Relaxed surfaces of RbPb2IBr4 (I4/mcm)

Miller indices refer to the conventional cell with roughly a = 8.7 Å, c = 14.6 Å. A slab's termination, or an adsorbate's site, needn't be the most stable one. Unless it was free, the lattice is the bulk crystal's, which may come from another functional.

A (301) slab (64 Br, 16 I, 32 Pb and 16 Rb atoms), relaxed in r2SCAN+rVV10 with the first 46 atoms held:
128
Lattice="17.2277 0 0 -4.3069 22.0715 0 0 0 27.1643" pbc="T T F"
Br 7.29 5.728 11.68
Br 15.904 5.728 11.68
Br 1.324 20.398 11.9
Br 9.937 20.398 11.9
Pb 1.38 7.648 12.119
Pb 9.994 7.648 12.119
Pb 2.927 0.269 12.229
Pb 11.541 0.269 12.229
I 4.307 14.994 12.174
I 12.921 14.994 12.174
Br -1.324 9.591 12.449
Br 7.29 9.591 12.449
Br 5.631 2.19 12.668
Br 14.244 2.19 12.668
Rb 4.307 18.533 12.878
Rb 12.921 18.533 12.878
Br 1.324 12.805 13.088
Br 9.937 12.805 13.088
Br 2.983 5.404 13.308
Br 11.597 5.404 13.308
Pb -1.38 14.725 13.527
Pb 7.234 14.725 13.527
I 0 0 13.582
I 8.614 0 13.582
Pb 5.687 7.346 13.637
Pb 14.301 7.346 13.637
Br 1.324 16.668 13.857
Br 9.937 16.668 13.857
Br 2.983 9.267 14.076
Br 11.597 9.267 14.076
Rb 0 3.539 14.286
Rb 8.614 3.539 14.286
Br -1.324 19.882 14.496
Br 7.29 19.882 14.496
Br 5.631 12.481 14.716
Br 14.244 12.481 14.716
Pb 1.38 21.802 14.935
Pb 9.994 21.802 14.935
I 0 7.077 14.99
I 8.614 7.077 14.99
Pb 2.927 14.423 15.045
Pb 11.541 14.423 15.045
Br 2.983 1.673 15.265
Br 11.597 1.673 15.265
Br -2.983 16.344 15.484
Br 5.631 16.344 15.484
I -0.22 15.778 7.629
Br 2.333 4.609 7.788
Br 10.916 4.652 7.82
Pb 1.393 2.161 8.328
Pb 9.997 2.191 8.339
Br 14.547 10.789 8.42
Br 5.913 10.779 8.459
Br 7.334 2.994 8.659
Br 15.964 2.994 8.651
Br 3.128 13.564 8.817
Br 11.582 13.635 8.887
Rb -0.037 19.165 9.005
Rb 8.567 19.248 9.042
I 4.381 0.708 9.115
I 13.001 0.74 9.112
Pb -2.892 15.328 9.365
Pb 5.467 15.336 9.453
Pb 7.222 8.74 9.601
Pb -1.373 8.761 9.586
Br 3.028 17.52 9.584
Br 11.431 17.499 9.58
Br 1.183 9.914 9.873
Br 9.798 9.87 9.864
Rb 4.544 4.326 10.309
Rb 13.177 4.329 10.288
Pb 1.304 15.225 10.304
Br -3.027 20.808 10.298
Br 5.59 20.827 10.284
Br 7.379 13.448 10.484
I 4.182 7.791 10.602
I 12.826 7.8 10.621
Br -1.299 13.342 10.628
Pb 7.086 0.643 10.732
Pb 15.714 0.644 10.737
Pb 10.111 15.174 10.771
Br 7.25 17.14 11.134
Br 1.498 2.636 11.167
Br 10.121 2.648 11.178
Br -1.404 17.125 11.231
Rb 12.699 11.368 11.313
Rb 4.089 11.345 11.397
Rb 0.218 10.727 15.768
Br 5.71 4.947 15.933
Rb 8.835 10.703 15.851
Br 14.285 4.931 16.03
Br 2.809 19.435 15.997
Br 11.414 19.423 15.986
Pb 11.424 6.898 16.393
Pb -2.779 21.428 16.432
Pb 5.821 21.427 16.427
Br 5.606 8.73 16.536
I 8.709 14.272 16.543
I 0.125 14.28 16.562
Br 14.156 8.623 16.68
Br 15.945 1.244 16.881
Br 7.334 1.264 16.867
Pb 3.003 6.846 16.861
Rb -0.237 17.746 16.855
Rb 8.358 17.743 16.876
Br 3.124 12.158 17.291
Br 11.736 12.202 17.3
Br 1.279 4.551 17.58
Br 10.103 4.573 17.584
Pb 5.68 13.311 17.578
Pb 14.312 13.331 17.563
Pb -1.16 6.735 17.711
Pb 7.199 6.743 17.799
I -0.074 21.363 18.05
Rb 12.968 2.823 18.123
I 8.534 21.331 18.053
Rb 4.344 2.907 18.159
Br 9.953 8.436 18.278
Br 1.179 8.507 18.347
Br -3.027 19.077 18.506
Br 5.571 19.078 18.513
Br -1.606 11.292 18.706
Br 6.987 11.282 18.745
Pb 2.914 19.91 18.836
Pb 11.538 19.881 18.825
Br 10.618 17.419 19.344
Br 1.974 17.463 19.376
I 4.527 6.293 19.535

A (100) slab (24 Br, 6 I, 12 Pb and 6 Rb atoms), relaxed in r2SCAN+rVV10 with the first 20 atoms held:
48
Lattice="8.6138 0 0 0 14.4314 0 0 0 28.8207" pbc="T T F"
I 4.307 0 12.257
Rb 4.307 3.608 12.257
I 4.307 7.216 12.257
Rb 4.307 10.824 12.257
Pb 7.234 0 13.637
Br 1.324 1.969 13.581
Br 7.29 5.246 13.581
Pb 1.38 7.216 13.637
Br 7.29 9.185 13.581
Br 1.324 12.462 13.581
Pb 2.927 0 15.184
Br 5.631 1.969 15.24
Br 2.983 5.246 15.24
Pb 5.687 7.216 15.184
Br 2.983 9.185 15.24
Br 5.631 12.462 15.24
I 0 0 16.564
Rb 0 3.608 16.564
I 0 7.216 16.564
Rb 0 10.824 16.564
I 0.164 7.08 7.615
Rb 8.581 10.613 8.336
Br 5.366 5.126 9.178
Br 5.597 9.239 9.237
Br 2.772 12.63 9.241
Pb 5.312 0.285 9.424
Br 2.954 2.034 9.353
Pb 2.827 7.052 9.468
Pb 7.151 7.024 10.344
Br 7.35 12.708 10.698
Br 7.253 1.971 10.777
Pb 1.31 0.109 10.903
Br 1.327 9.133 10.936
Br 1.306 5.188 10.971
Pb 5.617 0.109 17.917
Br 5.613 5.188 17.85
Br 5.634 9.133 17.885
Br 2.946 1.971 18.044
Br 3.043 12.708 18.123
Pb 2.844 7.024 18.476
Pb 1.005 0.285 19.396
Pb 7.134 7.052 19.352
Br 7.26 2.034 19.468
Br 1.059 5.126 19.642
Br 1.29 9.239 19.584
Br 7.079 12.63 19.579
Rb 4.274 10.613 20.485
I 4.47 7.08 21.206

A (213) slab (64 Br, 16 I, 32 Pb and 16 Rb atoms), relaxed in r2SCAN+rVV10 with the first 54 atoms held:
128
Lattice="19.2611 0 0 -3.8522 18.4885 0 0 0 27.9276" pbc="T T F"
Pb 3.927 6.838 11.979
Pb 2.001 16.082 11.979
Br 12.891 4.389 12.071
Br 10.965 13.633 12.071
Br 11.707 0.351 12.271
Br 6.37 4.577 12.305
Br 9.781 9.595 12.271
Br 4.444 13.821 12.305
Pb -0.617 7.177 12.402
Pb -2.543 16.421 12.402
I 15.409 7.224 12.46
Pb 12.174 7.271 12.519
Pb 10.248 16.515 12.519
I 13.483 16.468 12.46
Br 7.113 0.627 12.615
Br 1.776 4.853 12.65
Br 5.186 9.871 12.615
Br -0.15 14.097 12.65
Br 0.592 0.815 12.85
Pb 7.63 7.609 12.942
Br -1.334 10.059 12.85
Pb 5.703 16.854 12.942
Br 15.259 1.091 13.195
Rb 9.631 3.204 13.212
Br 13.332 10.335 13.195
Rb 7.704 12.448 13.212
I 1.926 8.428 13.964
I 0 17.672 13.964
Rb 15.409 4.408 14.716
Br 9.781 6.521 14.733
Rb 13.483 13.652 14.716
Br 7.855 15.765 14.733
Pb 17.41 0.002 14.986
Pb 15.484 9.246 14.986
Br 5.186 6.797 15.077
Br 3.26 16.041 15.077
Br 4.003 2.759 15.278
Br -1.334 6.984 15.312
Br 2.076 12.003 15.278
Br -3.26 16.229 15.312
Pb 12.866 0.341 15.409
Pb 10.94 9.585 15.409
Pb 6.395 0.434 15.526
I 9.631 0.387 15.467
I 7.704 9.632 15.467
Pb 4.469 9.679 15.526
Br -0.592 3.035 15.622
Br -2.518 12.279 15.622
Br 13.332 7.261 15.657
Br 11.406 16.505 15.657
Pb 1.851 0.773 15.949
Br 12.149 3.223 15.857
Pb -0.075 10.017 15.949
Br 10.222 12.467 15.857
I 15.621 13.134 7.567
Br 14.132 2.461 8.927
Rb 9.658 9.08 8.946
Br 12.069 11.55 9.031
Rb 7.852 18.285 8.952
Br 6.157 1.808 9.131
I 3.837 5.103 9.072
Br 17.468 7.076 9.097
Br 4.198 11.043 9.147
I 1.938 14.395 9.092
Br 0.985 2.162 9.214
Pb 11.926 4.309 9.336
Br 15.607 16.677 9.335
Br -0.645 11.208 9.381
Pb 10.076 13.571 9.371
Pb 6.861 4.399 9.504
Br 7.922 11.801 9.549
Pb 4.918 13.632 9.486
Br 9.861 2.487 9.558
Br 13.005 7.55 9.58
Pb 13.877 14.502 9.623
Br 10.995 16.877 9.612
Pb -1.199 13.867 9.683
Pb 0.828 4.833 9.844
Pb 15.463 5.379 10.006
Br 6.474 7.702 10.095
Rb 15.402 10.193 10.074
Br 4.594 17.001 10.132
Rb 17.27 0.84 10.237
Br 1.683 7.963 10.343
Br -0.21 17.192 10.354
I 9.701 6.047 10.828
I 7.756 15.294 10.877
Rb 3.751 1.95 11.471
Br 17.46 4.042 11.577
Rb 1.931 11.297 11.643
Br 15.595 13.323 11.6
Br 5.592 12.776 16.328
Rb -0.005 14.803 16.285
Br 7.58 3.569 16.351
Rb 2.027 5.662 16.457
I 15.338 1.565 17.099
I 13.432 10.805 17.05
Br 2.136 8.908 17.574
Br 0.243 18.136 17.585
Rb 7.77 6.771 17.69
Br 16.593 9.099 17.796
Br 14.713 18.398 17.832
Pb 9.577 2.232 17.922
Rb 5.785 15.907 17.853
Pb 4.95 2.779 18.084
Pb 3.125 12.232 18.244
Br 12.035 0.061 18.347
Br 10.193 9.223 18.315
Pb 7.311 11.598 18.304
Pb 18.179 3.212 18.423
Br 15.178 5.125 18.37
Pb 16.27 12.468 18.442
Br 13.265 14.298 18.379
Br 2.571 14.891 18.547
Pb 13.114 3.302 18.591
Br 5.58 9.423 18.592
Pb 11.111 12.529 18.556
Br 4.793 5.449 18.714
Br 7.571 0.535 18.83
Br -0.379 5.803 18.796
I -0.012 11.705 18.836
Br -2.272 15.056 18.78
I 1.942 2.509 18.855
Br 9.118 14.55 18.896
Br 10.908 5.15 19
Rb 13.335 7.815 18.975
Rb 11.529 17.019 18.982
I 5.567 12.965 20.361

A (310) slab (32 Br, 8 I, 16 Pb and 8 Rb atoms), relaxed in r2SCAN+rVV10 with the first 16 atoms held:
64
Lattice="14.4314 0 0 -7.2157 13.6197 0 0 0 27.8454" pbc="T T F"
Br -5.246 11.208 13.398
Br 5.246 11.208 13.398
Pb 0 11.279 13.433
Pb 7.216 2.235 13.539
Br 1.969 2.199 13.61
Br 12.462 2.199 13.61
I 0 5.448 13.923
Rb 3.608 5.448 13.923
I 7.216 5.448 13.923
Rb 10.824 5.448 13.923
Br -1.969 8.697 14.235
Br 1.969 8.697 14.235
Pb 7.216 8.661 14.306
Pb 7.216 13.236 14.412
Br -1.969 13.307 14.448
Br 1.969 13.307 14.448
I 7.216 6.924 7.901
Br 5.222 0.158 7.996
Br 9.209 0.158 7.996
I 0 8.202 8.069
Rb -3.694 8.054 8.733
Rb 3.694 8.054 8.733
Br -5.133 11.056 8.846
Br 5.133 11.056 8.846
Pb 7.216 1.906 8.878
Pb 0 11.286 8.964
Br -2.032 5.639 10.65
Br 2.032 5.639 10.65
Pb 7.216 10.541 10.628
Pb 7.216 5.843 10.729
I 0 0.124 10.895
Br -1.92 10.3 10.88
Br 1.92 10.3 10.88
Rb -3.643 13.42 11.216
Rb 3.643 13.42 11.216
I 0 13.61 11.215
Pb 0 7.588 11.252
Br 5.253 3.224 11.417
Br 9.178 3.224 11.417
Br 5.303 7.812 11.695
Br 9.128 7.812 11.695
Pb 0 3.191 11.761
Br 5.287 3.064 16.098
Br 9.145 3.064 16.098
Pb 0 7.685 16.123
Pb 0 3.436 16.303
Br 5.278 7.681 16.37
Br 9.153 7.681 16.37
I 7.216 10.918 16.637
Rb -3.536 11.187 16.69
Rb 3.536 11.187 16.69
Pb 7.216 4.945 16.895
I 0 10.753 16.896
Br 1.862 0.618 16.98
Br 12.569 0.618 16.98
Br -1.976 5.275 17.16
Br 1.976 5.275 17.16
Pb 7.216 0.308 17.311
Pb 7.216 13.105 18.813
Pb 7.216 8.926 18.936
Br -2.105 13.444 18.988
Br 2.105 13.444 18.988
Br -5.246 10.689 19.816
Br 5.246 10.689 19.816

A (001) slab (16 Br, 4 I, 8 Pb and 4 Rb atoms), relaxed in r2SCAN+rVV10 with the first 14 atoms held:
32
Lattice="8.6138 0 0 0 8.6138 0 0 0 30.3314" pbc="T T F"
Br 2.983 1.324 13.196
Br 7.29 2.983 13.196
Br 1.324 5.631 13.196
Br 5.631 7.29 13.196
I 0 0 15.166
Pb 5.687 1.38 15.166
Pb 1.38 2.927 15.166
I 4.307 4.307 15.166
Pb 7.234 5.687 15.166
Pb 2.927 7.234 15.166
Br 2.983 1.324 17.135
Br 7.29 2.983 17.135
Br 1.324 5.631 17.135
Br 5.631 7.29 17.135
I 4.307 4.307 7.037
Pb 7.019 3.3 8.209
Pb 1.595 5.313 8.209
Br 1.354 2.954 9.668
Br 7.259 5.66 9.668
Br 5.852 1.605 9.935
Br 2.762 7.009 9.935
Rb 0 0 11.465
Rb 4.307 4.307 11.479
Rb 0 0 18.852
Rb 4.307 4.307 18.866
Br 1.545 2.702 20.396
Br 7.069 5.912 20.396
Br 5.661 1.353 20.664
Br 2.953 7.261 20.664
Pb 2.712 1.007 22.123
Pb 5.902 7.607 22.123
I 0 0 23.295

A (310) slab (32 Br, 8 I, 16 Pb and 8 Rb atoms), relaxed in r2SCAN+rVV10 with the first 32 atoms held:
64
Lattice="14.4314 0 0 -7.2157 13.6197 0 0 0 25.1215" pbc="T T F"
Br -1.969 5.76 10.674
Br 1.969 5.76 10.674
Pb 7.216 5.831 10.709
Pb 7.216 10.406 10.815
Br -1.969 10.371 10.887
Br 1.969 10.371 10.887
I 0 0 11.199
Rb 3.608 0 11.199
I 7.216 0 11.199
Rb 10.824 0 11.199
Br 5.246 3.249 11.511
Br 9.185 3.249 11.511
Pb 0 3.213 11.582
Pb 0 7.788 11.688
Br 5.246 7.86 11.724
Br 9.185 7.86 11.724
Br -5.246 11.208 13.398
Br 5.246 11.208 13.398
Pb 0 11.279 13.433
Pb 7.216 2.235 13.539
Br 1.969 2.199 13.61
Br 12.462 2.199 13.61
I 0 5.448 13.923
Rb 3.608 5.448 13.923
I 7.216 5.448 13.923
Rb 10.824 5.448 13.923
Br -1.969 8.697 14.235
Br 1.969 8.697 14.235
Pb 7.216 8.661 14.306
Pb 7.216 13.236 14.412
Br -1.969 13.307 14.448
Br 1.969 13.307 14.448
Br 5.264 0.197 7.973
Br 9.167 0.197 7.973
I 0 8.042 7.963
Pb 0 0.144 8.218
Br 5.327 4.771 8.332
Br 9.105 4.771 8.332
I 7.216 8.224 8.465
Pb 0 4.925 8.589
Pb 0 11.832 8.74
Rb -3.689 8.21 8.763
Rb 3.689 8.21 8.763
Br 1.866 2.471 8.894
Br 12.566 2.471 8.894
Pb 7.216 2.617 8.878
Br -5.212 11.583 8.864
Br 5.212 11.583 8.864
Pb 0 2.831 16.244
Br 5.35 2.977 16.228
Br 9.082 2.977 16.228
Br 5.212 7.485 16.258
Br 9.219 7.485 16.258
Pb 0 7.235 16.381
Rb -3.689 10.858 16.359
Rb 3.689 10.858 16.359
Pb 7.216 0.523 16.532
I 7.216 10.844 16.657
Br 1.889 0.677 16.79
Br 12.543 0.677 16.79
Pb 7.216 5.304 16.904
Br -1.951 5.251 17.149
Br 1.951 5.251 17.149
I 0 11.026 17.158

A (001) slab (24 Br, 6 I, 12 Pb and 6 Rb atoms), relaxed in r2SCAN+rVV10 with the first 18 atoms held:
48
Lattice="8.6138 0 0 0 8.6138 0 0 0 37.5472" pbc="T T F"
Rb 0 0 15.166
Rb 4.307 4.307 15.166
Br 2.983 1.324 16.804
Br 7.29 2.983 16.804
Br 1.324 5.631 16.804
Br 5.631 7.29 16.804
I 0 0 18.774
Pb 5.687 1.38 18.774
Pb 1.38 2.927 18.774
I 4.307 4.307 18.774
Pb 7.234 5.687 18.774
Pb 2.927 7.234 18.774
Br 2.983 1.324 20.743
Br 7.29 2.983 20.743
Br 1.324 5.631 20.743
Br 5.631 7.29 20.743
Rb 0 0 22.381
Rb 4.307 4.307 22.381
Rb 0 0 8.114
Br 5.753 1.167 9.488
Br 1.167 2.861 9.488
Br 7.447 5.753 9.488
Br 2.861 7.447 9.488
I 4.307 4.307 10.891
Pb 2.913 1.457 11.45
Pb 7.157 2.913 11.45
Pb 1.457 5.701 11.45
Pb 5.701 7.157 11.45
I 0 0 11.725
Br 5.523 1.451 13.419
Br 1.451 3.091 13.419
Br 7.163 5.523 13.419
Br 3.091 7.163 13.419
Br 5.523 1.451 24.128
Br 1.451 3.091 24.128
Br 7.163 5.523 24.128
Br 3.091 7.163 24.128
I 0 0 25.822
Pb 2.913 1.457 26.097
Pb 7.157 2.913 26.097
Pb 1.457 5.701 26.097
Pb 5.701 7.157 26.097
I 4.307 4.307 26.656
Br 5.753 1.167 28.059
Br 1.167 2.861 28.059
Br 7.447 5.753 28.059
Br 2.861 7.447 28.059
Rb 0 0 29.433

A (102) slab (48 Br, 12 I, 24 Pb and 12 Rb atoms), relaxed in r2SCAN+rVV10 with the first 32 atoms held:
96
Lattice="8.6138 0 0 0 22.4735 0 0 0 31.5006" pbc="T T F"
Pb 5.687 5.691 13.481
Pb 2.927 16.928 13.481
Br 5.631 2.354 13.708
Br 2.983 13.591 13.708
Br 7.29 8.185 13.961
Br 1.324 19.422 13.961
I 0 4.634 14.367
Rb 4.307 10.252 14.367
I 0 15.87 14.367
Rb 4.307 21.489 14.367
Br 1.324 1.082 14.774
Br 7.29 12.319 14.774
Br 2.983 6.913 15.027
Br 5.631 18.15 15.027
Pb 2.927 3.576 15.254
Pb 5.687 14.813 15.254
Pb 7.234 2.39 16.247
Pb 1.38 13.627 16.247
Br 1.324 10.29 16.473
Br 7.29 21.526 16.473
Br 5.631 4.884 16.727
Br 2.983 16.12 16.727
I 4.307 1.332 17.133
Rb 0 6.95 17.133
I 4.307 12.569 17.133
Rb 0 18.187 17.133
Br 5.631 9.017 17.539
Br 2.983 20.254 17.539
Br 1.324 3.611 17.793
Br 7.29 14.848 17.793
Pb 1.38 0.274 18.019
Pb 7.234 11.511 18.019
Br 5.333 8.742 8.026
Br 3.281 19.979 8.026
I 0.077 10.877 8.104
I 8.537 22.114 8.104
Pb 2.95 1.052 8.285
Pb 5.664 12.289 8.285
Br 1.609 3.426 8.517
Br 7.005 14.663 8.517
Rb 4.335 5.388 9.007
Rb 4.279 16.625 9.007
Br 5.498 2.046 9.166
Br 3.116 13.283 9.166
Br 1.363 7.416 9.274
Br 7.251 18.652 9.274
Pb 2.701 9.975 9.619
Pb 5.913 21.212 9.619
Pb 7.292 8.91 10.185
Pb 1.322 20.147 10.185
Br 7.222 5.588 10.931
Br 1.392 16.825 10.931
Br 2.679 0.254 11.003
Br 5.935 11.491 11.003
Rb 8.442 2.316 11.363
Rb 0.172 13.553 11.363
I 4.322 8.016 11.628
I 4.291 19.253 11.628
Br 1.153 10.23 12.023
Br 7.46 21.467 12.023
Br 2.979 4.401 12.07
Br 5.634 15.638 12.07
Pb 1.384 6.889 12.536
Pb 7.23 18.125 12.536
Pb 2.923 10.314 18.965
Pb 5.691 21.55 18.965
Br 7.286 1.564 19.43
Br 1.327 12.801 19.43
Br 3.153 6.972 19.478
Br 5.46 18.209 19.478
I 8.598 9.186 19.873
I 0.015 20.423 19.873
Rb 4.135 3.65 20.138
Rb 4.479 14.886 20.138
Br 6.985 5.712 20.498
Br 1.628 16.948 20.498
Br 2.915 0.378 20.57
Br 5.699 11.614 20.57
Pb 5.629 8.292 21.315
Pb 2.985 19.529 21.315
Pb 1.606 7.227 21.882
Pb 7.008 18.464 21.882
Br 2.944 9.787 22.227
Br 5.669 21.024 22.227
Br 1.191 3.919 22.335
Br 7.423 15.156 22.335
Rb 0.028 0.577 22.493
Rb 8.586 11.814 22.493
Br 5.916 2.539 22.984
Br 2.698 13.776 22.984
Pb 7.257 4.913 23.216
Pb 1.357 16.15 23.216
I 4.23 6.325 23.397
I 4.384 17.562 23.397
Br 7.587 8.46 23.474
Br 1.026 19.697 23.474

A (114) slab (48 Br, 12 I, 24 Pb and 12 Rb atoms), relaxed in r2SCAN+rVV10 with the first 30 atoms held:
96
Lattice="12.1818 0 0 6.0909 14.1585 0 0 0 34.525" pbc="T T F"
Br 9.136 6.905 14.614
Br 15.227 14.152 14.899
Pb 9.136 9.859 15.153
Br 4.917 5.294 15.568
Br 13.355 5.294 15.568
Rb 6.091 1.839 15.71
Rb 12.182 1.839 15.71
I 6.091 8.918 15.71
I 12.182 8.918 15.71
Br 7.264 12.542 15.853
Br 11.008 12.542 15.853
Pb 15.227 7.977 16.268
Br 9.136 3.684 16.522
Br 15.227 10.931 16.807
Pb 7.185 6.298 17.262
Pb 11.088 6.298 17.262
Br 3.045 1.664 17.718
Br 9.136 8.912 18.003
Pb 3.045 4.619 18.257
Br 7.264 0.053 18.672
Br 11.008 0.053 18.672
I 6.091 3.677 18.815
I 12.182 3.677 18.815
Rb 6.091 10.757 18.815
Rb 12.182 10.757 18.815
Br 4.917 7.301 18.957
Br 13.355 7.301 18.957
Pb 9.136 2.736 19.372
Br 9.136 12.601 19.626
Br 9.136 5.691 19.911
Br 3.123 3.025 8.352
Pb 10.42 7.935 8.398
Br 9.283 10.467 8.577
I 12.037 4.947 8.699
I 6.237 5.235 8.919
Pb 3.264 6.375 8.981
Br 11.017 1.255 9.289
Br 7.327 1.395 9.259
Br 12.876 8.743 9.403
Rb 6.217 11.872 9.614
Rb 12.061 12.159 9.607
Br 4.543 8.733 9.768
Pb 9.292 4.13 10.257
Br 9.084 14.048 10.289
Pb 1.135 2.528 10.526
Pb 5.162 2.751 10.571
Br 9.304 7.061 10.846
Br 15.197 12.091 11.396
Br 3.046 5.296 11.553
Pb 9.141 0.731 11.981
Br 11.094 3.724 12.462
Br 7.336 3.754 12.506
Rb 6.048 7.081 12.462
Br 7.263 10.476 12.522
Br 11.024 10.515 12.499
I 6.08 0.06 12.595
Rb 12.327 7.045 12.557
I 18.26 14.148 12.601
Pb 9.129 13.391 13.182
Br 15.223 8.912 13.455
Br 3.013 2.064 13.614
Pb 5.042 11.557 14.208
Pb 13.214 11.574 14.181
Pb 1.048 1.039 20.317
Pb 5.059 1.021 20.344
Br 15.26 10.532 20.911
Br 3.05 3.684 21.07
Pb 15.234 13.363 21.343
I 12.193 12.535 21.93
I 6.104 12.606 21.924
Br 7.249 2.08 22.026
Br 11.01 2.12 22.003
Rb 5.945 5.55 21.968
Br 10.937 8.841 22.019
Rb 12.225 5.514 22.063
Br 7.178 8.872 22.063
Pb 9.132 11.864 22.544
Br 15.226 7.299 22.972
Br 3.076 0.504 23.129
Br 8.969 5.535 23.679
Pb 13.11 9.845 23.954
Pb 4.955 10.068 23.999
Br 15.28 12.706 24.236
Pb 8.981 8.465 24.268
Br 13.729 3.862 24.757
Rb 6.212 0.436 24.918
Rb 12.056 0.724 24.911
Br 5.397 3.852 25.122
Br 7.256 11.341 25.236
Br 10.946 11.201 25.266
Pb 2.827 6.221 25.544
I 12.036 7.36 25.606
I 6.236 7.649 25.826
Br 8.989 2.128 25.948
Pb 7.853 4.66 26.127
Br 15.15 9.57 26.173

A (103) slab (80 Br, 20 I, 40 Pb and 20 Rb atoms), relaxed in r2SCAN+rVV10 with the first 58 atoms held:
160
Lattice="15.413 0 0 4.814 16.5414 0 0 0 36.9478" pbc="T T F"
Pb 13.545 3.592 14.651
Pb 15.952 11.863 14.651
Br 7.777 0.844 15.059
Br 10.184 9.114 15.059
I 11.57 1.118 15.324
I 13.977 9.389 15.324
Br 15.363 1.393 15.589
Br 17.77 9.664 15.589
Pb 12.003 6.915 15.997
Pb 14.41 15.186 15.997
Br 6.298 4.031 16.35
Br 8.705 12.302 16.35
Rb 2.66 3.711 16.374
Br 15.175 5.933 16.398
Rb 5.067 11.982 16.374
Br 17.582 14.204 16.398
Pb 9.502 3.157 16.751
Pb 11.909 11.428 16.751
Br 3.703 0.301 17.159
Br 6.11 8.571 17.159
I 9.163 6.304 17.424
I 11.57 14.575 17.424
Br 12.216 4.037 17.689
Br 14.623 12.308 17.689
Pb 6.417 1.181 18.097
Pb 8.824 9.452 18.097
Br 3.151 6.676 18.45
Br 5.558 14.946 18.45
Br 9.621 0.307 18.498
Rb 13.259 0.627 18.474
Br 12.028 8.578 18.498
Rb 15.666 8.898 18.474
Pb 6.324 5.694 18.851
Pb 8.731 13.964 18.851
Br 15.969 2.945 19.259
Br 18.376 11.216 19.259
I 4.349 3.22 19.524
I 6.756 11.491 19.524
Br 8.142 3.495 19.789
Br 10.549 11.765 19.789
Pb 2.375 0.746 20.197
Pb 4.782 9.017 20.197
Br 14.49 6.133 20.55
Br 16.897 14.403 20.55
Rb 10.852 5.813 20.574
Br 7.954 8.035 20.598
Rb 13.259 14.084 20.574
Br 10.361 16.306 20.598
Pb 2.281 5.259 20.951
Pb 4.688 13.53 20.951
Br 11.895 2.402 21.359
Br 14.302 10.673 21.359
I 14.948 0.135 21.624
I 17.355 8.406 21.624
Br 4.995 6.139 21.889
Br 7.402 14.41 21.889
Pb 14.609 3.282 22.297
Pb 17.016 11.553 22.297
Br 7.827 7.577 7.638
Br 9.979 16.116 7.786
I 10.445 10.522 8.023
Rb 6.527 16.079 8.161
I 8.114 2.175 8.312
Pb 11.022 7.222 8.598
Br 7.331 12.789 8.628
Pb 13.32 15.446 8.731
Br 4.952 4.343 8.756
Br 13.57 7.912 9.409
Br 15.93 16.05 9.352
Pb 10.075 13.284 9.52
Pb 7.658 5.064 9.568
Pb 7.853 9.684 9.633
Br 11.014 4.558 9.663
Br 13.347 12.747 9.748
Pb 5.487 1.561 9.986
Br 2.02 2.388 10
Br 4.543 10.852 10.064
Rb 14.498 4.742 10.209
Rb 16.868 12.903 10.188
Br 19.825 15.182 10.728
Br 17.332 6.992 10.887
I 5.841 7.33 11.006
Br 9.727 7.858 11.073
I 8.343 15.489 11.199
Br 12.195 16.064 11.255
Pb 3.773 4.937 11.724
Pb 6.175 13.019 11.714
Br 9.332 11.742 11.804
Rb 10.007 1.76 11.93
Br 6.985 3.635 12.01
Rb 12.385 9.996 11.975
Br 13.498 1.948 12.148
Br 15.879 10.231 12.166
Pb 3.841 9.34 12.527
Pb 1.436 1.012 12.606
Br 13.314 6.463 13.028
Br 15.711 14.738 13.029
I 16.382 4.18 13.228
I 18.76 12.494 13.225
Br 4.001 1.936 13.488
Br 6.379 10.226 13.54
Pb 16.057 7.338 13.912
Pb 18.45 15.607 13.953
Br 10.329 4.566 14.246
Br 3.867 6.497 14.247
Rb 7.453 6.837 14.247
Br 12.709 12.837 14.245
Br 6.204 14.737 14.262
Rb 9.863 15.117 14.35
Rb 6.078 2.765 22.599
Br 8.96 0.479 22.679
Br 2.446 2.361 22.705
Br 11.332 8.813 22.706
Br 4.848 10.653 22.7
Rb 8.485 11.018 22.703
Pb 14.502 7.79 23.037
Pb 16.916 16.056 22.992
Br 11.208 13.304 23.411
Br 8.768 5.035 23.461
I 12.53 5.301 23.719
I 14.984 13.594 23.721
Br 16.338 5.574 23.918
Br 18.767 13.857 23.921
Pb 10.436 2.877 24.336
Pb 12.881 11.199 24.429
Br 13.755 1.862 24.79
Br 16.213 10.148 24.792
Br 7.175 8.069 24.942
Rb 3.631 8.098 24.995
Rb 5.99 16.348 25.002
Br 9.519 16.184 25.13
Pb 10.576 7.447 25.227
Pb 12.875 15.553 25.224
I 7.564 2.256 25.746
Br 4.633 4.8 25.697
I 10.115 10.577 25.95
Br 7.101 13.114 25.862
Br 13.248 8.177 26.063
Br 15.521 16.434 26.212
Rb 14.399 4.712 26.736
Rb 16.82 12.977 26.757
Br 10.685 4.34 26.948
Br 13.093 12.86 26.885
Pb 7.325 5.505 26.971
Br 1.842 2.653 27.196
Br 4.28 10.992 27.282
Pb 9.664 13.657 27.296
Pb 4.911 1.347 27.412
Pb 7.369 9.624 27.389
Br 16.912 6.826 27.56
Br 19.266 15.195 27.575
Pb 3.335 4.905 28.214
Br 9.275 7.567 28.196
Pb 5.681 13.252 28.344
Br 11.757 15.986 28.314
I 5.446 7.432 28.648
Rb 9.412 1.768 28.785
I 7.909 15.755 28.894
Br 6.531 3.656 29.163
Br 8.558 11.869 29.303
